Relaxed crystal structures

Ca3Ni2Ge3O12 (C2/c), relaxed in r2SCAN+U:
{"group": "C2/c", "cell": {"a": 12.218, "b": 17.252, "c": 10.587, "beta": 125.2}, "sites": [["Ca", "4e", 0, 0.1232, 0.25], ["Ca", "4e", 0, 0.6237, 0.25], ["Ca", "8f", 0.0619, 0.1889, 0.625], ["Ca", "8f", 0.1887, 0.4371, 0.3732], ["Ni", "4a", 0, 0, 0], ["Ni", "4b", 0, 0.5, 0], ["Ni", "4c", 0.25, 0.25, 0], ["Ni", "4d", 0.25, 0.25, 0.5], ["Ge", "8f", 0.0665, 0.31, 0.1296], ["Ge", "8f", 0.1893, 0.0655, 0.881], ["Ge", "8f", 0.2465, 0.3778, 0.7421], ["O", "8f", 0.0103, 0.4054, 0.1181], ["O", "8f", 0.052, 0.2389, 0.4133], ["O", "8f", 0.0867, 0.0969, 0.1028], ["O", "8f", 0.0996, 0.2922, 0.9892], ["O", "8f", 0.1061, 0.0064, 0.4186], ["O", "8f", 0.1294, 0.454, 0.6923], ["O", "8f", 0.1399, 0.1619, 0.8858], ["O", "8f", 0.1432, 0.4577, 0.9749], ["O", "8f", 0.1479, 0.0628, 0.6929], ["O", "8f", 0.1779, 0.3035, 0.7879], ["O", "8f", 0.2119, 0.3057, 0.3237], ["O", "8f", 0.2315, 0.1465, 0.4029]]}

NiO (Fm-3m), relaxed in r2SCANh:
{"group": "Fm-3m", "cell": {"a": 4.162}, "sites": [["Ni", "4a", 0, 0, 0], ["O", "4b", 0.5, 0.5, 0.5]]}

Ni2Ge3O8 (C2/m), relaxed in r2SCAN+U:
{"group": "C2/m", "cell": {"a": 9.603, "b": 5.705, "c": 4.893, "beta": 97.6}, "sites": [["Ni", "4i", 0.2898, 0, 0.9388], ["Ge", "2a", 0, 0, 0], ["Ge", "4h", 0, 0.2592, 0.5], ["O", "4i", 0.1002, 0, 0.3523], ["O", "4i", 0.3939, 0, 0.6176], ["O", "8j", 0.1152, 0.2269, 0.853]]}

NiGeO2 (P1), relaxed in r2SCAN+U:
{"group": "P1", "cell": {"a": 4.472, "b": 4.797, "c": 5.189, "alpha": 71.45, "beta": 86.72, "gamma": 72.45}, "sites": [["Ni", "1a", 0, 0, 0], ["Ni", "1a", 0.4808, 0.0609, 0.4736], ["Ge", "1a", 0.3365, 0.4895, 0.6183], ["Ge", "1a", 0.7186, 0.6305, 0.0408], ["O", "1a", 0.3416, 0.8041, 0.2996], ["O", "1a", 0.366, 0.7833, 0.7882], ["O", "1a", 0.6732, 0.2522, 0.179], ["O", "1a", 0.9721, 0.4462, 0.7645]]}

Ca2Ge3O8 (C2/m), relaxed in r2SCAN+U:
{"group": "C2/m", "cell": {"a": 11.143, "b": 5.88, "c": 4.92, "beta": 110.17}, "sites": [["Ca", "4i", 0.2771, 0, 0.8354], ["Ge", "2a", 0, 0, 0], ["Ge", "4h", 0, 0.2642, 0.5], ["O", "4i", 0.0972, 0, 0.4031], ["O", "4i", 0.3948, 0, 0.5386], ["O", "8j", 0.0983, 0.2205, 0.8899]]}
